Relaxed crystal structures

Ce2C3 (I-43d), relaxed in r2SCAN:
{"group": "I-43d", "cell": {"a": 8.402}, "sites": [["Ce", "16c", 0.0486, 0.0486, 0.0486], ["C", "24d", 0.2936, 0, 0.25]]}

CeIr2Al5 (Immm), relaxed in r2SCAN:
{"group": "Immm", "cell": {"a": 7.339, "b": 9.743, "c": 4.057}, "sites": [["Ce", "2a", 0, 0, 0], ["Ir", "4h", 0, 0.2558, 0.5], ["Al", "2b", 0, 0.5, 0.5], ["Al", "8n", 0.1871, 0.3411, 0]]}

CeIr5Ge2 (Immm), relaxed in r2SCAN:
{"group": "Immm", "cell": {"a": 7.011, "b": 9.713, "c": 3.904}, "sites": [["Ce", "2a", 0, 0, 0], ["Ge", "4h", 0, 0.2509, 0.5], ["Ir", "2b", 0, 0.5, 0.5], ["Ir", "8n", 0.1974, 0.3602, 0]]}

CeIr5Si2 (Immm), relaxed in r2SCAN:
{"group": "Immm", "cell": {"a": 6.856, "b": 9.565, "c": 3.88}, "sites": [["Ce", "2a", 0, 0, 0], ["Si", "4h", 0, 0.2563, 0.5], ["Ir", "2b", 0, 0.5, 0.5], ["Ir", "8n", 0.2003, 0.3555, 0]]}

CeIr4PtSi2 (Immm), relaxed in r2SCAN:
{"group": "Immm", "cell": {"a": 6.913, "b": 9.548, "c": 3.873}, "sites": [["Ce", "2a", 0, 0, 0], ["Si", "4h", 0, 0.2545, 0.5], ["Pt", "2b", 0, 0.5, 0.5], ["Ir", "8n", 0.2013, 0.3543, 0]]}

CeMoIr4Si2 (Immm), relaxed in r2SCAN:
{"group": "Immm", "cell": {"a": 7.045, "b": 9.857, "c": 3.74}, "sites": [["Ce", "2a", 0, 0, 0], ["Si", "4h", 0, 0.2509, 0.5], ["Mo", "2b", 0, 0.5, 0.5], ["Ir", "8n", 0.1982, 0.3597, 0]]}
